Relaxed structures: AuSiAs

A uniaxial stress strained AuSiAs along [11-20]. Positive strain is tensile. The atoms and the rest of the lattice relaxed, so that the only stress is the imposed one.

AuSiAs (R3m), relaxed in r2SCAN+SOC (our DFT code):
{"group": "R3m", "cell": {"a": 3.647, "c": 17.632}, "sites": [["As", "3a", 0, 0, 0.8594], ["Au", "3a", 0, 0, 0.9999], ["Si", "3a", 0, 0, 0.1309]]}

AuSiAs (R3m), relaxed in optB88-vdW (CP2K):
{"group": "R3m", "cell": {"a": 3.68, "c": 17.932}, "sites": [["As", "3a", 0, 0, 0.8593], ["Au", "3a", 0, 0, 0.0003], ["Si", "3a", 0, 0, 0.1307]]}

AuSiAs (R3m), -3% uniaxial strain along [11-20], relaxed in r2SCAN (our DFT code):
{"group": "Cm", "cell": {"a": 6.353, "b": 3.539, "c": 6.268, "beta": 109.48}, "sites": [["As", "2a", 0.1387, 0, 0.4211], ["Au", "2a", 0.0009, 0, 0.9998], ["Si", "2a", 0.3701, 0.5, 0.6082]]}

AuSiAs (R3m), -3% uniaxial strain along [11-20], relaxed in PBEsol (our DFT code):
{"group": "Cm", "cell": {"a": 6.29, "b": 3.503, "c": 6.258, "beta": 109.31}, "sites": [["As", "2a", 0.1377, 0, 0.4185], ["Au", "2a", 0.0013, 0, 0.001], ["Si", "2a", 0.3707, 0.5, 0.6096]]}

AuSiAs (R3m), -3% uniaxial strain along [11-20], relaxed in r2SCAN+SOC (our DFT code):
{"group": "Cm", "cell": {"a": 6.351, "b": 3.537, "c": 6.253, "beta": 109.51}, "sites": [["As", "2a", 0.3614, 0.5, 0.5794], ["Au", "2a", 0.499, 0.5, 0.9998], ["Si", "2a", 0.1299, 0, 0.3917]]}

AuSiAs (R3m), -3% uniaxial strain along [11-20], relaxed in optB88-vdW (CP2K):
{"group": "Cm", "cell": {"a": 6.409, "b": 3.57, "c": 6.354, "beta": 109.4}, "sites": [["As", "2a", 0.1388, 0, 0.4212], ["Au", "2a", 0.0007, 0, 0.9991], ["Si", "2a", 0.3702, 0.5, 0.6088]]}

AuSiAs (R3m), -1.5% uniaxial strain along [11-20], relaxed in r2SCAN (our DFT code):
{"group": "Cm", "cell": {"a": 6.337, "b": 3.594, "c": 6.263, "beta": 109.57}, "sites": [["As", "2a", 0.3603, 0.5, 0.5784], ["Au", "2a", 0.4995, 0.5, 0.0002], ["Si", "2a", 0.1305, 0, 0.3923]]}

AuSiAs (R3m), -1.5% uniaxial strain along [11-20], relaxed in PBEsol (our DFT code):
{"group": "Cm", "cell": {"a": 6.273, "b": 3.557, "c": 6.253, "beta": 109.4}, "sites": [["As", "2a", 0.1388, 0, 0.4191], ["Au", "2a", 0.0008, 0, 0.0009], ["Si", "2a", 0.3701, 0.5, 0.6091]]}

AuSiAs (R3m), -1.5% uniaxial strain along [11-20], relaxed in r2SCAN+SOC (our DFT code):
{"group": "Cm", "cell": {"a": 6.334, "b": 3.592, "c": 6.248, "beta": 109.61}, "sites": [["As", "2a", 0.3604, 0.5, 0.5788], ["Au", "2a", 0.4994, 0.5, 0.9998], ["Si", "2a", 0.1304, 0, 0.3922]]}

AuSiAs (R3m), -1.5% uniaxial strain along [11-20], relaxed in optB88-vdW (CP2K):
{"group": "Cm", "cell": {"a": 6.392, "b": 3.625, "c": 6.349, "beta": 109.48}, "sites": [["As", "2a", 0.3603, 0.5, 0.5783], ["Au", "2a", 0.4997, 0.5, 0.0009], ["Si", "2a", 0.1303, 0, 0.3917]]}

AuSiAs (R3m), +1.5% uniaxial strain along [11-20], relaxed in r2SCAN (our DFT code):
{"group": "Cm", "cell": {"a": 6.301, "b": 3.703, "c": 6.253, "beta": 109.78}, "sites": [["As", "2a", 0.3583, 0.5, 0.5774], ["Au", "2a", 0.0006, 0, 0.0002], ["Si", "2a", 0.1314, 0, 0.3933]]}

AuSiAs (R3m), +1.5% uniaxial strain along [11-20], relaxed in PBEsol (our DFT code):
{"group": "Cm", "cell": {"a": 6.237, "b": 3.666, "c": 6.242, "beta": 109.61}, "sites": [["As", "2a", 0.3591, 0.5, 0.5798], ["Au", "2a", 0.0002, 0, 0.9991], ["Si", "2a", 0.131, 0, 0.392]]}

AuSiAs (R3m), +1.5% uniaxial strain along [11-20], relaxed in r2SCAN+SOC (our DFT code):
{"group": "Cm", "cell": {"a": 6.298, "b": 3.701, "c": 6.238, "beta": 109.81}, "sites": [["As", "2a", 0.3585, 0.5, 0.5778], ["Au", "2a", 0.0005, 0, 0.9998], ["Si", "2a", 0.1314, 0, 0.3932]]}

AuSiAs (R3m), +1.5% uniaxial strain along [11-20], relaxed in optB88-vdW (CP2K):
{"group": "Cm", "cell": {"a": 6.357, "b": 3.736, "c": 6.339, "beta": 109.66}, "sites": [["As", "2a", 0.3583, 0.5, 0.5774], ["Au", "2a", 0.0009, 0, 0.0009], ["Si", "2a", 0.1311, 0, 0.3926]]}

AuSiAs (R3m), +3% uniaxial strain along [11-20], relaxed in r2SCAN (our DFT code):
{"group": "Cm", "cell": {"a": 6.282, "b": 3.758, "c": 6.249, "beta": 109.89}, "sites": [["As", "2a", 0.3573, 0.5, 0.5769], ["Au", "2a", 0.0012, 0, 0.0002], ["Si", "2a", 0.1318, 0, 0.3938]]}

AuSiAs (R3m), +3% uniaxial strain along [11-20], relaxed in PBEsol (our DFT code):
{"group": "Cm", "cell": {"a": 6.217, "b": 3.72, "c": 6.237, "beta": 109.72}, "sites": [["As", "2a", 0.358, 0.5, 0.5793], ["Au", "2a", 0.0008, 0, 0.9991], ["Si", "2a", 0.1315, 0, 0.3925]]}

AuSiAs (R3m), +3% uniaxial strain along [11-20], relaxed in r2SCAN+SOC (our DFT code):
{"group": "Cm", "cell": {"a": 6.278, "b": 3.756, "c": 6.234, "beta": 109.92}, "sites": [["As", "2a", 0.3575, 0.5, 0.5773], ["Au", "2a", 0.001, 0, 0.9998], ["Si", "2a", 0.1318, 0, 0.3937]]}

AuSiAs (R3m), +3% uniaxial strain along [11-20], relaxed in optB88-vdW (CP2K):
{"group": "Cm", "cell": {"a": 6.338, "b": 3.791, "c": 6.335, "beta": 109.76}, "sites": [["As", "2a", 0.3574, 0.5, 0.577], ["Au", "2a", 0.0015, 0, 0.0009], ["Si", "2a", 0.1314, 0, 0.393]]}

AuSiAs (R3m), +3% uniaxial strain along [11-20], other dimensions held, relaxed in r2SCAN (our DFT code):
{"group": "Cm", "cell": {"a": 6.319, "b": 3.758, "c": 6.258, "beta": 109.67}, "sites": [["As", "2a", 0.3572, 0.5, 0.5768], ["Au", "2a", 0.0012, 0, 0.0004], ["Si", "2a", 0.1319, 0, 0.3937]]}

AuSiAs (R3m), +3% uniaxial strain along [11-20], other dimensions held, relaxed in PBEsol (our DFT code):
{"group": "Cm", "cell": {"a": 6.255, "b": 3.72, "c": 6.247, "beta": 109.5}, "sites": [["As", "2a", 0.3579, 0.5, 0.5792], ["Au", "2a", 0.0008, 0, 0.9992], ["Si", "2a", 0.1316, 0, 0.3924]]}

AuSiAs (R3m), +3% uniaxial strain along [11-20], other dimensions held, relaxed in r2SCAN+SOC (our DFT code):
{"group": "Cm", "cell": {"a": 6.316, "b": 3.756, "c": 6.243, "beta": 109.71}, "sites": [["As", "2a", 0.3574, 0.5, 0.5772], ["Au", "2a", 0.001, 0, 0], ["Si", "2a", 0.1319, 0, 0.3936]]}

AuSiAs (R3m), +3% uniaxial strain along [11-20], other dimensions held, relaxed in optB88-vdW (CP2K):
{"group": "Cm", "cell": {"a": 6.375, "b": 3.791, "c": 6.344, "beta": 109.57}, "sites": [["As", "2a", 0.3573, 0.5, 0.5769], ["Au", "2a", 0.0014, 0, 0.001], ["Si", "2a", 0.1316, 0, 0.393]]}
